Relaxed structures: R-3m RbNdSe2(0001) on P63/mmc WSe2(0001)

4 cells of RbNdSe2(0001) on 7 of WSe2(0001), with [2-1-10] along [5-4-10]; the film is strained by +0.5% and +0.5% in the plane and −0.4% along its normal. The learned potential PET-MAD placed the film on the substrate, for up to three pairs of terminations. DFT then relaxed up to 6 Å on each side of the interface, with the rest of the substrate held and the rest of the film rigid, and the same atoms of each slab alone.

The interface (12 Nd, 12 Rb, 80 Se and 28 W atoms), relaxed in r2SCAN+rVV10:
132
Lattice="-1.6497 8.5719 0 -6.5986 -5.7146 0 0 0 64" pbc="T T F"
Se -6.592 -1.912 7.33
Se -3.293 -1.912 7.33
Se -4.942 0.946 7.33
Se -1.643 0.946 7.33
Se -6.592 3.803 7.33
Se -3.293 3.803 7.33
Se -1.643 6.66 7.33
W -6.595 -3.817 8.993
W -4.945 -0.959 8.993
W -1.646 -0.959 8.993
W -6.595 1.898 8.993
W -3.296 1.898 8.993
W -4.945 4.755 8.993
W -1.646 4.755 8.993
Se -6.595 -1.912 10.654
Se -3.296 -1.912 10.654
Se -4.945 0.945 10.654
Se -1.646 0.945 10.654
Se -6.595 3.803 10.654
Se -3.296 3.803 10.654
Se -1.646 6.66 10.654
Se -6.599 -3.81 13.97
Se -4.949 -0.952 13.97
Se -1.65 -0.952 13.97
Se -6.599 1.905 13.97
Se -3.299 1.905 13.97
Se -4.949 4.762 13.97
Se -1.65 4.762 13.97
W -6.599 -1.905 15.636
W -3.299 -1.905 15.636
W -4.949 0.952 15.636
W -1.65 0.952 15.636
W -6.599 3.81 15.636
W -3.299 3.81 15.636
W -1.65 6.667 15.636
Se -6.599 -3.81 17.302
Se -4.949 -0.952 17.302
Se -1.65 -0.952 17.302
Se -6.599 1.905 17.302
Se -3.299 1.905 17.302
Se -4.949 4.762 17.302
Se -1.65 4.762 17.302
Se -6.599 -1.905 20.512
Se -3.299 -1.905 20.512
Se -4.949 0.952 20.512
Se -1.65 0.952 20.512
Se -6.599 3.81 20.512
Se -3.299 3.81 20.512
Se -1.65 6.667 20.512
W -6.599 -3.81 22.178
W -4.949 -0.952 22.178
W -1.65 -0.952 22.178
W -6.599 1.905 22.178
W -3.299 1.905 22.178
W -4.949 4.762 22.178
W -1.65 4.762 22.178
Se -6.599 -1.905 23.844
Se -3.299 -1.905 23.844
Se -4.949 0.952 23.844
Se -1.65 0.952 23.844
Se -6.599 3.81 23.844
Se -3.299 3.81 23.844
Se -1.65 6.667 23.844
Se -6.617 -3.824 27.104
Se -4.963 -0.961 27.104
Se -1.669 -0.966 27.1
Se -6.616 1.896 27.103
Se -3.321 1.894 27.105
Se -4.965 4.751 27.11
Se -1.666 4.755 27.106
W -6.611 -1.915 28.768
W -3.313 -1.913 28.776
W -4.972 0.941 28.776
W -1.675 0.932 28.769
W -6.616 3.792 28.775
W -3.313 3.795 28.775
W -1.668 6.664 28.774
Se -6.63 -3.825 30.422
Se -4.966 -0.962 30.443
Se -1.667 -0.963 30.448
Se -6.618 1.894 30.446
Se -3.319 1.886 30.438
Se -4.963 4.753 30.439
Se -1.654 4.76 30.43
Rb -2.848 3.759 33.544
Rb -5.237 -3.322 33.553
Se -6.933 -1.442 35.576
Se -3.627 1.414 35.616
Se -7.737 2.861 35.609
Se -4.441 5.7 35.605
Nd -4.442 -0.942 37.165
Nd -1.154 1.877 37.197
Nd -5.276 3.304 37.21
Nd -1.959 6.208 37.157
Se -5.268 -3.327 38.799
Se -1.976 -0.498 38.79
Se -6.1 0.928 38.797
Se -2.785 3.819 38.797
Rb -6.919 -1.437 41.127
Rb -3.619 1.42 41.127
Rb -7.744 2.849 41.127
Rb -4.444 5.706 41.127
Se -4.445 -0.961 43.474
Se -1.146 1.896 43.474
Se -5.27 3.324 43.474
Se -1.971 6.182 43.474
Nd -5.269 -3.341 45.074
Nd -1.97 -0.484 45.074
Nd -6.094 0.945 45.074
Nd -2.794 3.802 45.074
Se -6.917 -1.436 46.674
Se -3.618 1.421 46.674
Se -7.742 2.85 46.674
Se -4.443 5.707 46.674
Rb -4.444 -0.961 49.02
Rb -1.145 1.897 49.02
Rb -5.269 3.325 49.02
Rb -1.97 6.183 49.02
Se -5.27 -3.343 51.368
Se -1.971 -0.485 51.368
Se -6.095 0.943 51.368
Se -2.795 3.801 51.368
Nd -6.912 -1.418 53.002
Nd -3.626 1.399 53.029
Nd -7.75 2.827 53.029
Nd -4.437 5.725 53.002
Se -4.442 -0.956 54.638
Se -1.967 6.187 54.638
Se -1.143 1.9 54.668
Se -5.268 3.329 54.668
Rb -5.259 -3.324 56.697
Rb -2.785 3.819 56.697

The strained slab of R-3m RbNdSe2(0001) alone (12 Nd, 12 Rb and 24 Se atoms), relaxed in r2SCAN+rVV10:
48
Lattice="-1.6497 8.5719 0 -6.5986 -5.7146 0 0 0 38.4" pbc="T T F"
Rb -5.277 -3.378 7.692
Rb -2.802 3.765 7.692
Se -6.92 -1.453 9.681
Se -3.617 1.414 9.714
Se -7.741 2.843 9.714
Se -4.445 5.69 9.681
Nd -4.434 -0.945 11.274
Nd -1.151 1.865 11.32
Nd -5.275 3.293 11.32
Nd -1.959 6.198 11.274
Se -5.26 -3.33 12.897
Se -1.975 -0.512 12.895
Se -6.099 0.917 12.895
Se -2.786 3.813 12.897
Rb -6.918 -1.446 15.242
Rb -3.619 1.411 15.242
Rb -7.743 2.84 15.242
Rb -4.444 5.697 15.242
Se -4.445 -0.971 17.589
Se -1.145 1.887 17.589
Se -5.269 3.315 17.589
Se -1.97 6.173 17.589
Nd -5.268 -3.35 19.189
Nd -1.969 -0.493 19.189
Nd -6.093 0.936 19.189
Nd -2.794 3.793 19.189
Se -6.917 -1.445 20.789
Se -3.618 1.412 20.789
Se -7.742 2.841 20.789
Se -4.442 5.698 20.789
Rb -4.444 -0.97 23.136
Rb -1.145 1.888 23.136
Rb -5.269 3.316 23.136
Rb -1.969 6.173 23.136
Se -5.269 -3.352 25.483
Se -1.97 -0.494 25.483
Se -6.094 0.934 25.483
Se -2.795 3.791 25.483
Nd -6.911 -1.427 27.117
Nd -3.626 1.389 27.145
Nd -7.75 2.818 27.145
Nd -4.437 5.716 27.117
Se -4.441 -0.965 28.753
Se -1.143 1.891 28.783
Se -5.267 3.32 28.783
Se -1.967 6.178 28.753
Rb -5.259 -3.333 30.812
Rb -2.784 3.81 30.812
